Relaxed surfaces of ZrTi3O8 (Pca21)

Miller indices refer to the conventional cell with roughly a = 5.4 Å, b = 18.8 Å, c = 5.0 Å. A slab's termination, or an adsorbate's site, needn't be the most stable one. Unless it was free, the lattice is the bulk crystal's, which may come from another functional.

A (100) slab (64 O, 24 Ti and 8 Zr atoms), relaxed in r2SCAN:
96
Lattice="4.972 0 0 0 18.6858 0 0 0 25.1815" pbc="T T F"
O 0.103 16.105 6.334
O 2.673 18.659 6.371
O 0.076 2.477 6.461
O 2.964 4.772 6.483
O 0.084 7.064 6.452
O 2.935 9.361 6.453
O 0.049 11.607 6.454
O 2.916 13.944 6.489
Ti 1.562 5.929 6.98
Ti 1.493 10.48 6.986
Ti 1.415 15.028 7.03
Zr 1.458 1.197 7.35
Zr 3.809 17.339 7.392
Ti 4.105 3.639 7.471
Ti 4.01 8.201 7.459
Ti 3.953 12.762 7.464
O 0.674 4.737 7.976
O 2.435 7.15 7.965
O 0.603 9.27 7.965
O 2.383 11.702 7.967
O 0.531 13.794 7.996
O 2.193 16.265 8.09
O 2.723 2.512 8.227
O 0.204 18.581 8.195
O 2.649 18.668 9.048
O 0.186 2.527 9.056
O 4.871 7.185 9.212
O 3.123 9.27 9.219
O 4.842 11.69 9.235
O 3.09 13.792 9.23
O 4.671 16.253 9.169
O 3.201 4.722 9.275
Ti 1.567 3.729 9.642
Ti 1.509 8.223 9.584
Ti 1.484 12.706 9.582
Zr 1.266 17.391 9.916
Zr 3.778 1.357 10.099
Ti 4.012 5.982 10.345
Ti 3.982 10.463 10.342
Ti 4.004 14.96 10.325
O 0.665 4.939 10.699
O 2.365 7.011 10.69
O 0.657 9.442 10.696
O 2.35 11.519 10.697
O 0.701 13.993 10.683
O 2.192 2.469 10.832
O 0.227 0.115 10.923
O 2.613 16.177 10.936
O 0.127 16.178 11.747
O 2.712 0.111 11.754
O 4.679 2.469 11.846
O 3.151 4.939 11.976
O 4.852 7.012 11.986
O 3.144 9.442 11.985
O 4.837 11.519 11.986
O 3.189 13.993 12.001
Ti 1.525 5.984 12.334
Ti 1.498 10.468 12.338
Ti 1.516 14.963 12.355
Zr 1.291 1.353 12.583
Zr 3.748 17.389 12.767
Ti 4.051 3.729 13.035
Ti 3.999 8.224 13.095
Ti 3.973 12.709 13.099
O 0.713 4.722 13.401
O 2.358 11.689 13.446
O 2.387 7.184 13.466
O 0.637 9.27 13.463
O 0.608 13.789 13.453
O 2.184 16.252 13.514
O 2.673 2.523 13.622
O 0.166 18.662 13.629
O 0.238 2.507 14.45
O 2.69 18.582 14.482
O 4.678 16.262 14.595
O 3.158 4.734 14.701
O 4.923 7.147 14.71
O 3.091 9.267 14.717
O 4.871 11.7 14.714
O 3.02 13.795 14.69
Ti 1.614 3.641 15.208
Ti 1.523 8.202 15.219
Ti 1.467 12.763 15.216
Zr 3.938 1.203 15.331
Zr 1.32 17.344 15.289
Ti 4.044 5.93 15.694
Ti 3.978 10.481 15.694
Ti 3.899 15.03 15.658
O 2.562 2.478 16.22
O 0.477 4.767 16.194
O 2.575 7.057 16.226
O 0.455 9.354 16.225
O 2.541 11.601 16.226
O 0.435 13.939 16.192
O 2.588 16.108 16.348
O 0.185 18.663 16.307

A (100) slab with H2O added as an adsorbate (2 H, 65 O, 24 Ti and 8 Zr atoms), relaxed in r2SCAN with the first 32 atoms held:
99
Lattice="4.972 0 0 0 18.6858 0 0 0 25.1815" pbc="T T F"
O 0.103 16.105 6.334
O 2.673 18.659 6.371
O 0.076 2.477 6.461
O 2.964 4.772 6.483
O 0.084 7.064 6.452
O 2.935 9.361 6.453
O 0.049 11.607 6.454
O 2.916 13.944 6.489
Ti 1.562 5.929 6.98
Ti 1.493 10.48 6.986
Ti 1.415 15.028 7.03
Zr 1.458 1.197 7.35
Zr 3.809 17.339 7.392
Ti 4.105 3.639 7.471
Ti 4.01 8.201 7.459
Ti 3.953 12.762 7.464
O 0.674 4.737 7.976
O 2.435 7.15 7.965
O 0.603 9.27 7.965
O 2.383 11.702 7.967
O 0.531 13.794 7.996
O 2.193 16.265 8.09
O 2.723 2.512 8.227
O 0.204 18.581 8.195
O 2.649 18.668 9.048
O 0.186 2.527 9.056
O 4.871 7.185 9.212
O 3.123 9.27 9.219
O 4.842 11.69 9.235
O 3.09 13.792 9.23
O 4.671 16.253 9.169
O 3.201 4.722 9.275
Ti 1.568 3.73 9.641
Ti 1.509 8.23 9.582
Ti 1.485 12.707 9.584
Zr 1.265 17.389 9.914
Zr 3.782 1.354 10.097
Ti 4.011 5.985 10.344
Ti 3.981 10.466 10.347
Ti 4.002 14.961 10.326
O 0.661 4.941 10.694
O 2.36 7.01 10.687
O 0.655 9.44 10.698
O 2.346 11.516 10.699
O 0.7 13.993 10.683
O 2.2 2.472 10.833
O 0.235 0.117 10.923
O 2.615 16.182 10.936
O 0.128 16.18 11.742
O 2.721 0.117 11.752
O 4.694 2.472 11.837
O 3.158 4.941 11.971
O 4.838 7.008 12.01
O 3.135 9.435 11.991
O 4.829 11.515 11.986
O 3.183 13.997 11.997
Ti 1.521 6 12.32
Ti 1.492 10.457 12.345
Ti 1.516 14.962 12.356
Zr 1.305 1.36 12.58
Zr 3.751 17.388 12.761
Ti 4.078 3.746 13.015
Ti 3.966 8.214 13.128
Ti 3.963 12.705 13.099
O 0.752 4.704 13.392
O 2.343 11.694 13.443
O 0.592 13.8 13.448
O 2.351 7.19 13.457
O 0.612 9.269 13.473
O 2.181 16.26 13.512
O 2.71 2.529 13.618
O 0.162 18.67 13.622
O 0.281 2.495 14.437
O 2.683 18.598 14.479
O 4.671 16.278 14.588
O 3.205 4.767 14.687
O 3.053 9.288 14.705
O 4.846 11.722 14.711
O 2.998 13.807 14.682
O 4.866 7.154 14.789
Ti 1.638 3.658 15.155
Ti 1.445 8.237 15.219
Ti 1.442 12.779 15.216
Zr 3.956 1.208 15.309
Zr 1.32 17.349 15.281
Ti 3.885 15.04 15.645
Ti 3.935 10.498 15.686
Ti 3.984 5.905 15.803
O 2.654 2.541 16.237
O 0.573 4.757 16.162
O 2.491 7.116 16.199
O 0.393 9.407 16.25
O 2.499 11.629 16.23
O 0.408 13.965 16.193
O 2.58 16.124 16.348
O 0.194 18.68 16.305
H 3.191 3.998 17.441
O 3.203 4.969 17.582
H 2.267 5.233 17.608

A (100) slab with H2O added as an adsorbate (2 H, 65 O, 24 Ti and 8 Zr atoms), relaxed in r2SCAN with the first 32 atoms held:
99
Lattice="4.972 0 0 0 18.6858 0 0 0 25.1815" pbc="T T F"
O 0.103 16.105 6.334
O 2.673 18.659 6.371
O 0.076 2.477 6.461
O 2.964 4.772 6.483
O 0.084 7.064 6.452
O 2.935 9.361 6.453
O 0.049 11.607 6.454
O 2.916 13.944 6.489
Ti 1.562 5.929 6.98
Ti 1.493 10.48 6.986
Ti 1.415 15.028 7.03
Zr 1.458 1.197 7.35
Zr 3.809 17.339 7.392
Ti 4.105 3.639 7.471
Ti 4.01 8.201 7.459
Ti 3.953 12.762 7.464
O 0.674 4.737 7.976
O 2.435 7.15 7.965
O 0.603 9.27 7.965
O 2.383 11.702 7.967
O 0.531 13.794 7.996
O 2.193 16.265 8.09
O 2.723 2.512 8.227
O 0.204 18.581 8.195
O 2.649 18.668 9.048
O 0.186 2.527 9.056
O 4.871 7.185 9.212
O 3.123 9.27 9.219
O 4.842 11.69 9.235
O 3.09 13.792 9.23
O 4.671 16.253 9.169
O 3.201 4.722 9.275
Ti 1.567 3.73 9.643
Ti 1.51 8.225 9.584
Ti 1.483 12.713 9.579
Zr 1.264 17.394 9.917
Zr 3.775 1.358 10.097
Ti 4.016 5.982 10.344
Ti 3.981 10.466 10.342
Ti 4.001 14.962 10.33
O 0.669 4.94 10.702
O 2.369 7.012 10.689
O 0.654 9.446 10.69
O 2.345 11.519 10.691
O 0.698 13.991 10.687
O 2.192 2.471 10.834
O 0.216 0.111 10.924
O 2.609 16.175 10.94
O 2.696 0.107 11.739
O 0.12 16.174 11.745
O 4.679 2.469 11.851
O 3.156 4.945 11.976
O 4.866 7.019 11.976
O 3.152 9.447 11.981
O 4.823 11.52 12.005
O 3.179 13.989 12.006
Ti 1.539 5.993 12.334
Ti 1.495 10.484 12.324
Ti 1.511 14.954 12.361
Zr 1.293 1.347 12.587
Zr 3.735 17.383 12.757
Ti 4.055 3.732 13.036
Ti 4.025 8.24 13.08
Ti 3.941 12.697 13.13
O 0.714 4.734 13.402
O 2.324 11.7 13.433
O 2.424 7.186 13.465
O 0.675 9.261 13.454
O 0.577 13.794 13.463
O 2.159 16.263 13.509
O 0.126 -0.001 13.624
O 2.662 2.539 13.619
O 0.224 2.528 14.46
O 2.643 18.613 14.458
O 4.641 16.292 14.574
O 3.155 4.744 14.701
O 4.951 7.158 14.688
O 3.131 9.305 14.714
O 2.973 13.824 14.675
O 4.81 11.715 14.791
Ti 1.61 3.656 15.204
Ti 1.532 8.225 15.174
Ti 1.378 12.818 15.212
Zr 3.915 1.214 15.317
Zr 1.284 17.366 15.278
Ti 3.845 15.063 15.64
Ti 4.059 5.944 15.673
Ti 3.893 10.478 15.807
O 2.546 2.492 16.218
O 0.485 4.803 16.198
O 0.552 9.35 16.194
O 2.448 11.676 16.197
O 0.368 14.011 16.207
O 2.656 7.114 16.268
O 2.547 16.151 16.345
O 0.15 18.68 16.305
H 3.134 8.575 17.442
O 3.165 9.544 17.596
H 2.234 9.824 17.632

A (100) slab with H2O added as an adsorbate (2 H, 65 O, 24 Ti and 8 Zr atoms), relaxed in r2SCAN with the first 32 atoms held:
99
Lattice="4.972 0 0 0 18.6858 0 0 0 25.1815" pbc="T T F"
O 0.103 16.105 6.334
O 2.673 18.659 6.371
O 0.076 2.477 6.461
O 2.964 4.772 6.483
O 0.084 7.064 6.452
O 2.935 9.361 6.453
O 0.049 11.607 6.454
O 2.916 13.944 6.489
Ti 1.562 5.929 6.98
Ti 1.493 10.48 6.986
Ti 1.415 15.028 7.03
Zr 1.458 1.197 7.35
Zr 3.809 17.339 7.392
Ti 4.105 3.639 7.471
Ti 4.01 8.201 7.459
Ti 3.953 12.762 7.464
O 0.674 4.737 7.976
O 2.435 7.15 7.965
O 0.603 9.27 7.965
O 2.383 11.702 7.967
O 0.531 13.794 7.996
O 2.193 16.265 8.09
O 2.723 2.512 8.227
O 0.204 18.581 8.195
O 2.649 18.668 9.048
O 0.186 2.527 9.056
O 4.871 7.185 9.212
O 3.123 9.27 9.219
O 4.842 11.69 9.235
O 3.09 13.792 9.23
O 4.671 16.253 9.169
O 3.201 4.722 9.275
Ti 1.566 3.732 9.644
Ti 1.511 8.23 9.587
Ti 1.489 12.704 9.578
Zr 1.261 17.4 9.918
Zr 3.77 1.365 10.095
Ti 4.012 5.988 10.343
Ti 3.986 10.467 10.348
Ti 4.009 14.963 10.325
O 0.661 4.937 10.7
O 2.362 7.01 10.691
O 0.66 9.446 10.7
O 2.351 11.52 10.7
O 0.706 13.991 10.68
O 2.182 2.467 10.837
O 0.205 0.113 10.921
O 2.613 16.176 10.932
O 2.679 0.096 11.732
O 0.117 16.176 11.73
O 4.671 2.462 11.846
O 3.146 4.934 11.973
O 4.853 7.007 11.984
O 3.149 9.447 11.986
O 4.846 11.53 11.992
O 3.207 14.006 12.031
Ti 1.521 5.988 12.332
Ti 1.503 10.485 12.348
Ti 1.516 14.947 12.338
Zr 1.275 1.337 12.584
Zr 3.707 17.361 12.734
Ti 4.042 3.73 13.03
Ti 4.002 8.232 13.095
Ti 4.007 12.724 13.138
O 0.708 4.712 13.404
O 2.398 7.172 13.458
O 0.652 9.265 13.46
O 2.392 11.692 13.456
O 0.656 13.777 13.452
O 2.125 16.269 13.494
O 2.667 2.509 13.618
O 0.116 18.641 13.619
O 0.226 2.494 14.447
O 2.62 18.602 14.452
O 4.6 16.227 14.556
O 3.148 4.721 14.693
O 4.933 7.141 14.701
O 3.107 9.248 14.71
O 4.909 11.678 14.701
O 3.088 13.804 14.778
Ti 1.585 3.653 15.198
Ti 1.532 8.201 15.216
Ti 1.53 12.744 15.218
Zr 1.234 17.353 15.22
Zr 3.87 1.226 15.301
Ti 4.033 5.932 15.677
Ti 4.007 10.473 15.684
Ti 3.933 15.087 15.772
O 2.529 2.478 16.22
O 0.465 4.76 16.195
O 2.586 7.04 16.226
O 0.485 9.332 16.232
O 2.598 11.554 16.25
O 0.501 13.863 16.173
O 2.491 16.141 16.328
O 0.092 18.66 16.311
H 0.978 15.91 17.438
O 0.017 16.111 17.38
H 4.834 17.064 17.526

A (100) slab with H2O added as an adsorbate (2 H, 65 O, 24 Ti and 8 Zr atoms), relaxed in r2SCAN with the first 32 atoms held:
99
Lattice="4.972 0 0 0 18.6858 0 0 0 25.1815" pbc="T T F"
O 0.103 16.105 6.334
O 2.673 18.659 6.371
O 0.076 2.477 6.461
O 2.964 4.772 6.483
O 0.084 7.064 6.452
O 2.935 9.361 6.453
O 0.049 11.607 6.454
O 2.916 13.944 6.489
Ti 1.562 5.929 6.98
Ti 1.493 10.48 6.986
Ti 1.415 15.028 7.03
Zr 1.458 1.197 7.35
Zr 3.809 17.339 7.392
Ti 4.105 3.639 7.471
Ti 4.01 8.201 7.459
Ti 3.953 12.762 7.464
O 0.674 4.737 7.976
O 2.435 7.15 7.965
O 0.603 9.27 7.965
O 2.383 11.702 7.967
O 0.531 13.794 7.996
O 2.193 16.265 8.09
O 2.723 2.512 8.227
O 0.204 18.581 8.195
O 2.649 18.668 9.048
O 0.186 2.527 9.056
O 4.871 7.185 9.212
O 3.123 9.27 9.219
O 4.842 11.69 9.235
O 3.09 13.792 9.23
O 4.671 16.253 9.169
O 3.201 4.722 9.275
Ti 1.573 3.725 9.647
Ti 1.512 8.217 9.581
Ti 1.483 12.726 9.582
Zr 1.266 17.41 9.922
Zr 3.773 1.364 10.092
Ti 3.981 10.466 10.334
Ti 3.989 14.977 10.335
Ti 4.028 5.975 10.358
O 0.683 4.93 10.731
O 2.389 7.015 10.699
O 0.658 9.449 10.67
O 2.352 11.535 10.711
O 0.664 13.974 10.698
O 2.188 2.466 10.832
O 0.175 0.088 10.92
O 2.577 16.16 10.956
O 2.637 0.075 11.68
O 0.074 16.144 11.743
O 4.689 2.457 11.831
O 3.163 4.929 11.955
O 4.933 7.006 11.994
O 3.188 9.443 11.968
O 4.805 11.523 12.027
O 3.074 13.956 12.01
Ti 1.549 6.013 12.333
Ti 1.495 10.479 12.302
Ti 1.462 14.913 12.392
Zr 1.277 1.316 12.584
Zr 3.658 17.352 12.716
Ti 4.079 3.738 13.014
Ti 4.136 8.35 13.099
Ti 3.825 12.624 13.137
O 0.772 9.259 13.394
O 0.691 4.801 13.48
O 2.596 7.105 13.483
O 0.375 13.824 13.477
O 2.064 16.27 13.508
O 0.023 0.005 13.585
O 2.685 2.51 13.581
O 2.291 11.554 13.585
O 0.27 2.488 14.412
O 2.512 18.66 14.373
O 4.489 16.363 14.52
O 3.249 4.618 14.664
O 3.396 9.159 14.693
O 2.64 13.913 14.651
O 0.288 7.194 14.836
O 4.491 11.874 14.853
Zr 3.867 1.21 15.225
Ti 1.699 3.568 15.17
Ti 2.001 7.906 15.201
Zr 1.123 17.44 15.221
Ti 0.944 13.087 15.279
Ti 4.357 5.783 15.539
Ti 3.524 15.196 15.543
Ti 3.121 10.76 15.74
O 2.56 2.415 16.22
O 0.625 4.667 16.248
O 0.032 0.017 16.293
O 2.95 6.792 16.258
O 1.607 9.436 16.279
O 4.966 14.248 16.284
O 1.966 12.016 16.353
O 2.326 16.267 16.354
H 0.763 9.774 16.656
O 4.224 10.407 17.163
H 4.255 10.978 17.937

A (100) slab (64 O, 24 Ti and 8 Zr atoms), relaxed in r2SCAN with the first 32 atoms held:
96
Lattice="4.972 0 0 0 18.6858 0 0 0 25.1815" pbc="T T F"
O 0.103 16.105 6.334
O 2.673 18.659 6.371
O 0.076 2.477 6.461
O 2.964 4.772 6.483
O 0.084 7.064 6.452
O 2.935 9.361 6.453
O 0.049 11.607 6.454
O 2.916 13.944 6.489
Ti 1.562 5.929 6.98
Ti 1.493 10.48 6.986
Ti 1.415 15.028 7.03
Zr 1.458 1.197 7.35
Zr 3.809 17.339 7.392
Ti 4.105 3.639 7.471
Ti 4.01 8.201 7.459
Ti 3.953 12.762 7.464
O 0.674 4.737 7.976
O 2.435 7.15 7.965
O 0.603 9.27 7.965
O 2.383 11.702 7.967
O 0.531 13.794 7.996
O 2.193 16.265 8.09
O 2.723 2.512 8.227
O 0.204 18.581 8.195
O 2.649 18.668 9.048
O 0.186 2.527 9.056
O 4.871 7.185 9.212
O 3.123 9.27 9.219
O 4.842 11.69 9.235
O 3.09 13.792 9.23
O 4.671 16.253 9.169
O 3.201 4.722 9.275
Ti 1.578 3.703 9.641
Ti 1.517 8.245 9.579
Ti 1.493 12.727 9.576
Zr 1.265 17.38 9.913
Zr 3.786 1.336 10.1
Ti 3.992 6.003 10.35
Ti 3.997 10.482 10.348
Ti 3.996 14.968 10.346
O 2.378 7.018 10.711
O 0.66 9.445 10.674
O 2.35 11.519 10.69
O 0.689 13.986 10.677
O 2.202 2.469 10.825
O 0.67 4.933 10.752
O 0.253 0.124 10.905
O 2.609 16.184 10.944
O 2.726 0.1 11.719
O 0.115 16.174 11.72
O 4.706 2.459 11.832
O 3.133 4.907 11.959
O 4.907 7.039 12.024
O 3.175 9.44 12.017
O 4.816 11.539 11.984
O 3.145 13.995 11.997
Ti 1.475 5.943 12.272
Ti 1.506 10.537 12.316
Ti 1.496 14.924 12.359
Zr 1.283 1.289 12.574
Zr 3.693 17.328 12.757
Ti 4.048 3.707 13.016
Ti 4.132 8.381 13.158
Ti 3.918 12.684 13.161
O 0.67 9.346 13.434
O 0.497 13.84 13.445
O 0.613 4.858 13.532
O 2.601 7.006 13.512
O 2.32 11.662 13.47
O 2.106 16.245 13.509
O 2.687 2.473 13.58
O 0.091 18.653 13.599
O 0.293 2.454 14.41
O 2.602 18.583 14.419
O 4.563 16.315 14.546
O 3.251 4.539 14.682
O 2.839 13.856 14.68
O 3.141 9.125 14.807
O 4.686 11.846 14.767
O 0.256 7.25 14.904
Ti 2.063 7.665 15.126
Ti 1.754 3.454 15.201
Zr 3.97 1.108 15.256
Ti 1.182 12.951 15.297
Zr 1.245 17.324 15.264
Ti 4.432 5.687 15.493
Ti 3.716 15.107 15.627
Ti 3.543 10.743 15.856
O 2.614 2.313 16.233
O 0.67 4.607 16.248
O 2.99 6.642 16.259
O 2.075 11.843 16.338
O 0.2 14.173 16.278
O 0.144 18.63 16.311
O 2.465 16.197 16.386
O 4.388 10.223 17.137

A (100) slab with NH3 added as an adsorbate (3 H, 1 N, 64 O, 24 Ti and 8 Zr atoms), relaxed in r2SCAN with the first 32 atoms held:
100
Lattice="4.972 0 0 0 18.6858 0 0 0 25.1815" pbc="T T F"
O 0.103 16.105 6.334
O 2.673 18.659 6.371
O 0.076 2.477 6.461
O 2.964 4.772 6.483
O 0.084 7.064 6.452
O 2.935 9.361 6.453
O 0.049 11.607 6.454
O 2.916 13.944 6.489
Ti 1.562 5.929 6.98
Ti 1.493 10.48 6.986
Ti 1.415 15.028 7.03
Zr 1.458 1.197 7.35
Zr 3.809 17.339 7.392
Ti 4.105 3.639 7.471
Ti 4.01 8.201 7.459
Ti 3.953 12.762 7.464
O 0.674 4.737 7.976
O 2.435 7.15 7.965
O 0.603 9.27 7.965
O 2.383 11.702 7.967
O 0.531 13.794 7.996
O 2.193 16.265 8.09
O 2.723 2.512 8.227
O 0.204 18.581 8.195
O 2.649 18.668 9.048
O 0.186 2.527 9.056
O 4.871 7.185 9.212
O 3.123 9.27 9.219
O 4.842 11.69 9.235
O 3.09 13.792 9.23
O 4.671 16.253 9.169
O 3.201 4.722 9.275
Ti 1.567 3.73 9.641
Ti 1.508 8.228 9.582
Ti 1.483 12.706 9.583
Zr 1.264 17.389 9.915
Zr 3.781 1.355 10.097
Ti 4.01 5.984 10.346
Ti 3.98 10.465 10.347
Ti 4.001 14.96 10.325
O 0.662 4.942 10.694
O 2.361 7.01 10.687
O 0.655 9.441 10.699
O 2.346 11.516 10.699
O 0.7 13.994 10.682
O 2.199 2.474 10.832
O 0.237 0.12 10.922
O 2.617 16.184 10.937
O 0.132 16.184 11.743
O 2.725 0.122 11.757
O 4.693 2.476 11.834
O 3.16 4.942 11.976
O 4.84 7.01 12.009
O 3.136 9.436 11.988
O 4.831 11.517 11.986
O 3.185 13.998 11.996
Ti 1.522 5.999 12.323
Ti 1.494 10.461 12.344
Ti 1.517 14.966 12.354
Zr 1.302 1.364 12.579
Zr 3.754 17.392 12.765
Ti 4.08 3.744 13.018
Ti 3.969 8.216 13.125
Ti 3.968 12.709 13.096
O 0.751 4.705 13.389
O 2.351 11.694 13.444
O 0.599 13.801 13.449
O 2.358 7.188 13.459
O 0.616 9.272 13.472
O 2.189 16.255 13.514
O 2.713 2.524 13.618
O 0.181 18.663 13.623
O 0.283 2.488 14.43
O 2.707 18.577 14.486
O 4.681 16.274 14.591
O 3.214 4.748 14.712
O 3.061 9.289 14.701
O 4.857 11.721 14.708
O 3.007 13.803 14.684
O 4.877 7.159 14.788
Ti 1.654 3.635 15.165
Ti 1.456 8.238 15.218
Ti 1.453 12.775 15.215
Zr 3.968 1.2 15.313
Zr 1.332 17.345 15.285
Ti 3.896 15.036 15.645
Ti 3.946 10.497 15.68
Ti 4.007 5.903 15.798
O 0.596 4.748 16.149
O 2.651 2.507 16.239
O 2.494 7.124 16.2
O 2.512 11.624 16.233
O 0.42 13.957 16.196
O 0.395 9.406 16.26
O 0.213 18.675 16.313
O 2.593 16.116 16.355
H 3.24 4.139 17.641
N 3.456 5.127 17.791
H 2.625 5.597 18.131
H 4.198 5.171 18.478

A (100) slab with NH3 added as an adsorbate (3 H, 1 N, 64 O, 24 Ti and 8 Zr atoms), relaxed in r2SCAN with the first 32 atoms held:
100
Lattice="4.972 0 0 0 18.6858 0 0 0 25.1815" pbc="T T F"
O 0.103 16.105 6.334
O 2.673 18.659 6.371
O 0.076 2.477 6.461
O 2.964 4.772 6.483
O 0.084 7.064 6.452
O 2.935 9.361 6.453
O 0.049 11.607 6.454
O 2.916 13.944 6.489
Ti 1.562 5.929 6.98
Ti 1.493 10.48 6.986
Ti 1.415 15.028 7.03
Zr 1.458 1.197 7.35
Zr 3.809 17.339 7.392
Ti 4.105 3.639 7.471
Ti 4.01 8.201 7.459
Ti 3.953 12.762 7.464
O 0.674 4.737 7.976
O 2.435 7.15 7.965
O 0.603 9.27 7.965
O 2.383 11.702 7.967
O 0.531 13.794 7.996
O 2.193 16.265 8.09
O 2.723 2.512 8.227
O 0.204 18.581 8.195
O 2.649 18.668 9.048
O 0.186 2.527 9.056
O 4.871 7.185 9.212
O 3.123 9.27 9.219
O 4.842 11.69 9.235
O 3.09 13.792 9.23
O 4.671 16.253 9.169
O 3.201 4.722 9.275
Ti 1.566 3.731 9.643
Ti 1.51 8.226 9.584
Ti 1.485 12.711 9.58
Zr 1.264 17.393 9.917
Zr 3.775 1.359 10.096
Ti 4.016 5.982 10.344
Ti 3.981 10.467 10.344
Ti 4.003 14.961 10.329
O 0.668 4.941 10.702
O 2.368 7.012 10.69
O 0.655 9.444 10.692
O 2.346 11.517 10.691
O 0.7 13.99 10.686
O 2.191 2.471 10.833
O 0.211 0.107 10.925
O 2.61 16.174 10.939
O 2.692 0.105 11.736
O 0.121 16.173 11.744
O 4.678 2.467 11.847
O 3.155 4.944 11.974
O 4.866 7.019 11.98
O 3.153 9.447 11.992
O 4.824 11.519 12.005
O 3.179 13.986 12.001
Ti 1.539 5.994 12.336
Ti 1.494 10.479 12.329
Ti 1.512 14.953 12.359
Zr 1.291 1.349 12.584
Zr 3.735 17.385 12.752
Ti 4.054 3.731 13.032
Ti 4.031 8.239 13.088
Ti 3.941 12.698 13.126
O 0.712 4.733 13.402
O 2.326 11.699 13.436
O 2.422 7.185 13.467
O 0.673 9.263 13.459
O 0.576 13.795 13.461
O 2.162 16.261 13.507
O 0.125 -0.001 13.623
O 2.668 2.528 13.618
O 0.229 2.522 14.453
O 2.643 18.609 14.456
O 4.645 16.293 14.57
O 3.155 4.729 14.689
O 4.949 7.155 14.694
O 3.136 9.29 14.748
O 2.975 13.829 14.665
O 4.817 11.715 14.793
Ti 1.609 3.65 15.204
Ti 1.548 8.199 15.197
Ti 1.386 12.822 15.207
Zr 3.915 1.211 15.309
Zr 1.287 17.363 15.274
Ti 3.85 15.063 15.632
Ti 4.054 5.932 15.663
Ti 3.913 10.482 15.809
O 2.548 2.487 16.219
O 0.48 4.786 16.202
O 0.573 9.342 16.212
O 2.451 11.695 16.188
O 0.363 14.012 16.215
O 2.635 7.061 16.253
O 2.55 16.147 16.346
O 0.148 18.675 16.302
H 2.252 9.727 17.7
N 3.268 9.74 17.794
H 3.59 8.795 17.965
H 3.501 10.326 18.587

A (100) slab with NH3 added as an adsorbate (3 H, 1 N, 64 O, 24 Ti and 8 Zr atoms), relaxed in r2SCAN with the first 32 atoms held:
100
Lattice="4.972 0 0 0 18.6858 0 0 0 25.1815" pbc="T T F"
O 0.103 16.105 6.334
O 2.673 18.659 6.371
O 0.076 2.477 6.461
O 2.964 4.772 6.483
O 0.084 7.064 6.452
O 2.935 9.361 6.453
O 0.049 11.607 6.454
O 2.916 13.944 6.489
Ti 1.562 5.929 6.98
Ti 1.493 10.48 6.986
Ti 1.415 15.028 7.03
Zr 1.458 1.197 7.35
Zr 3.809 17.339 7.392
Ti 4.105 3.639 7.471
Ti 4.01 8.201 7.459
Ti 3.953 12.762 7.464
O 0.674 4.737 7.976
O 2.435 7.15 7.965
O 0.603 9.27 7.965
O 2.383 11.702 7.967
O 0.531 13.794 7.996
O 2.193 16.265 8.09
O 2.723 2.512 8.227
O 0.204 18.581 8.195
O 2.649 18.668 9.048
O 0.186 2.527 9.056
O 4.871 7.185 9.212
O 3.123 9.27 9.219
O 4.842 11.69 9.235
O 3.09 13.792 9.23
O 4.671 16.253 9.169
O 3.201 4.722 9.275
Ti 1.565 3.734 9.647
Ti 1.514 8.204 9.574
Ti 1.481 12.707 9.58
Zr 1.264 17.425 9.934
Zr 3.763 1.377 10.089
Ti 4.003 10.442 10.329
Ti 3.975 14.984 10.337
Ti 4.026 5.975 10.358
O 0.684 4.948 10.715
O 2.388 7.017 10.694
O 0.674 9.429 10.677
O 2.365 11.515 10.663
O 0.645 13.973 10.712
O 2.179 2.476 10.836
O 0.174 0.115 10.903
O 2.581 16.173 10.999
O 2.616 0.065 11.677
O 4.672 2.472 11.823
O 0.102 16.188 11.761
O 3.179 4.965 11.961
O 4.934 7.039 11.994
O 3.21 9.431 11.999
O 4.833 11.505 11.952
O 3.06 13.975 12.062
Ti 1.556 6.036 12.342
Ti 1.547 10.449 12.292
Ti 1.414 14.876 12.387
Zr 1.267 1.326 12.575
Zr 3.622 17.331 12.733
Ti 4.085 3.752 13.01
Ti 3.875 12.551 13.064
Ti 4.153 8.315 13.16
O 0.746 4.746 13.405
O 2.296 11.657 13.376
O 2.558 7.172 13.481
O 0.757 9.325 13.505
O 0.327 13.889 13.518
O 4.937 0.046 13.565
O 2.668 2.539 13.573
O 2.145 16.096 13.673
O 2.439 -0.001 14.33
O 0.228 2.526 14.416
O 4.467 16.445 14.501
O 3.24 4.68 14.666
O 0.21 7.116 14.7
O 4.568 11.823 14.732
O 3.43 9.182 14.836
Ti 1.642 3.649 15.148
O 2.447 13.74 15.114
Zr 3.773 1.286 15.191
Ti 1.934 8.011 15.206
Zr 1.009 17.548 15.239
Ti 0.725 13.237 15.446
Ti 3.283 15.343 15.438
Ti 4.266 5.86 15.596
Ti 4.612 10.312 15.923
O 2.497 2.477 16.202
O 0.599 4.735 16.229
O 4.912 0.114 16.298
O 2.87 6.898 16.293
O 1.01 9.167 16.295
O 4.754 14.494 16.269
O 2.261 16.426 16.389
N 0.844 11.863 16.934
H 1.779 11.551 17.186
H 2.683 9.775 17.305
O 3.441 10.385 17.306
H 0.373 12.166 17.781
